Relaxed crystal structures

Lu2CuFeO5 (P-6m2), relaxed in r2SCAN+U:
{"group": "P-6m2", "cell": {"a": 3.433, "c": 11.668}, "sites": [["Fe", "1a", 0, 0, 0], ["O", "1c", "1/3", "2/3", 0], ["O", "2g", 0, 0, 0.1678], ["Lu", "2h", "1/3", "2/3", 0.2548], ["O", "2i", "2/3", "1/3", 0.3431], ["Cu", "1f", "2/3", "1/3", 0.5]]}

Lu2CuFeO5 (P-6m2), relaxed in r2SCAN+U:
{"group": "P-6m2", "cell": {"a": 3.391, "c": 11.938}, "sites": [["Fe", "1a", 0, 0, 0], ["O", "1e", "2/3", "1/3", 0], ["O", "2g", 0, 0, 0.1689], ["Lu", "2h", "1/3", "2/3", 0.2589], ["O", "2i", "2/3", "1/3", 0.3465], ["Cu", "1f", "2/3", "1/3", 0.5]]}

Lu2CuMnO5 (P-6m2), relaxed in r2SCAN+U:
{"group": "P-6m2", "cell": {"a": 3.421, "c": 11.67}, "sites": [["Mn", "1a", 0, 0, 0], ["O", "1e", "2/3", "1/3", 0], ["O", "2g", 0, 0, 0.1653], ["Lu", "2h", "1/3", "2/3", 0.2545], ["O", "2i", "2/3", "1/3", 0.3431], ["Cu", "1f", "2/3", "1/3", 0.5]]}

Lu2CuNiO5 (Pmc21), relaxed in r2SCAN+U:
{"group": "Pmc2_1", "cell": {"a": 11.448, "b": 6.74, "c": 5.916}, "sites": [["Lu", "4c", 0.2291, 0.1294, 0], ["Lu", "4c", 0.2748, 0.3676, 0.5], ["Cu", "2a", 0, 0.1624, 0.356], ["Cu", "2a", 0, 0.4076, 0.8118], ["Ni", "2b", 0.5, 0.1039, 0.6982], ["Ni", "2b", 0.5, 0.3566, 0.1438], ["O", "2b", 0.5, 0.1553, 0.3778], ["O", "2b", 0.5, 0.3891, 0.8213], ["O", "4c", 0.1568, 0.1416, 0.3477], ["O", "4c", 0.1617, 0.3914, 0.8184], ["O", "4c", 0.3342, 0.1025, 0.6889], ["O", "4c", 0.3393, 0.3574, 0.1477]]}

LuCuMn2O4 (P-3m1), relaxed in r2SCAN+U:
{"group": "P-3m1", "cell": {"a": 3.408, "c": 11.022}, "sites": [["Lu", "1a", 0, 0, 0], ["O", "2d", "1/3", "2/3", 0.097], ["Mn", "2d", "1/3", "2/3", 0.2826], ["O", "2c", 0, 0, 0.3331], ["Cu", "1b", 0, 0, 0.5]]}

Lu2CuFeO5 (R3m), relaxed in r2SCAN+U:
{"group": "R3m", "cell": {"a": 3.415, "c": 35.349}, "sites": [["Fe", "3a", 0, 0, 0], ["O", "3a", 0, 0, 0.6684], ["O", "3a", 0, 0, 0.0557], ["O", "3a", 0, 0, 0.9436], ["Lu", "3a", 0, 0, 0.7507], ["Lu", "3a", 0, 0, 0.2463], ["O", "3a", 0, 0, 0.4473], ["O", "3a", 0, 0, 0.5509], ["Cu", "3a", 0, 0, 0.4989]]}

LuCuCo2O4 (P-3m1), relaxed in r2SCAN+U:
{"group": "P-3m1", "cell": {"a": 3.338, "c": 10.864}, "sites": [["Lu", "1a", 0, 0, 0], ["O", "2d", "1/3", "2/3", 0.1006], ["Co", "2d", "1/3", "2/3", 0.282], ["O", "2c", 0, 0, 0.3306], ["Cu", "1b", 0, 0, 0.5]]}

Lu3Cu2FeO7 (P3m1), relaxed in r2SCAN+U:
{"group": "P3m1", "cell": {"a": 3.415, "c": 17.523}, "sites": [["Fe", "1a", 0, 0, 0], ["O", "1b", "1/3", "2/3", 0.0029], ["O", "1a", 0, 0, 0.1121], ["Lu", "1b", "1/3", "2/3", 0.1697], ["O", "1c", "2/3", "1/3", 0.2296], ["Cu", "1c", "2/3", "1/3", 0.3339], ["O", "1c", "2/3", "1/3", 0.4386], ["Lu", "1a", 0, 0, 0.4972], ["O", "1b", "1/3", "2/3", 0.557], ["Cu", "1b", "1/3", "2/3", 0.6613], ["O", "1b", "1/3", "2/3", 0.766], ["Lu", "1c", "2/3", "1/3", 0.8245], ["O", "1a", 0, 0, 0.8858]]}

Lu2CuFeO5 (R3m), relaxed in r2SCANh:
{"group": "R3m", "cell": {"a": 3.413, "c": 35.137}, "sites": [["Fe", "3a", 0, 0, 0], ["O", "3a", 0, 0, 0.6684], ["O", "3a", 0, 0, 0.0556], ["O", "3a", 0, 0, 0.9437], ["Lu", "3a", 0, 0, 0.7507], ["Lu", "3a", 0, 0, 0.2463], ["O", "3a", 0, 0, 0.4474], ["O", "3a", 0, 0, 0.5507], ["Cu", "3a", 0, 0, 0.4989]]}

Lu2CuFeO5 (P31m), relaxed in r2SCAN+U:
{"group": "P31m", "cell": {"a": 5.944, "c": 11.599}, "sites": [["Fe", "3c", 0.3331, 0, 0], ["O", "1a", 0, 0, 0.0236], ["O", "2b", "1/3", "2/3", 0.9855], ["O", "3c", 0.3534, 0, 0.1675], ["O", "3c", 0.3111, 0, 0.833], ["Lu", "1a", 0, 0, 0.2366], ["Lu", "2b", "1/3", "2/3", 0.2654], ["Lu", "1a", 0, 0, 0.7261], ["Lu", "2b", "1/3", "2/3", 0.7578], ["O", "3c", 0.6804, 0, 0.3435], ["O", "3c", 0.6512, 0, 0.6585], ["Cu", "3c", 0.6647, 0, 0.5011]]}

Lu2CuFeO5 (Pmn21), relaxed in r2SCAN+U:
{"group": "Pmn2_1", "cell": {"a": 3.437, "b": 11.59, "c": 5.953}, "sites": [["Lu", "2a", 0, 0.2321, 0], ["Lu", "2a", 0, 0.7404, 0.0028], ["Cu", "2a", 0, 0.0054, 0.3362], ["Fe", "2a", 0, 0.5012, 0.6701], ["O", "2a", 0, 0.5172, 0.9977], ["O", "2a", 0, 0.8479, 0.3244], ["O", "2a", 0, 0.1633, 0.3462], ["O", "2a", 0, 0.6682, 0.6509], ["O", "2a", 0, 0.3336, 0.6882]]}
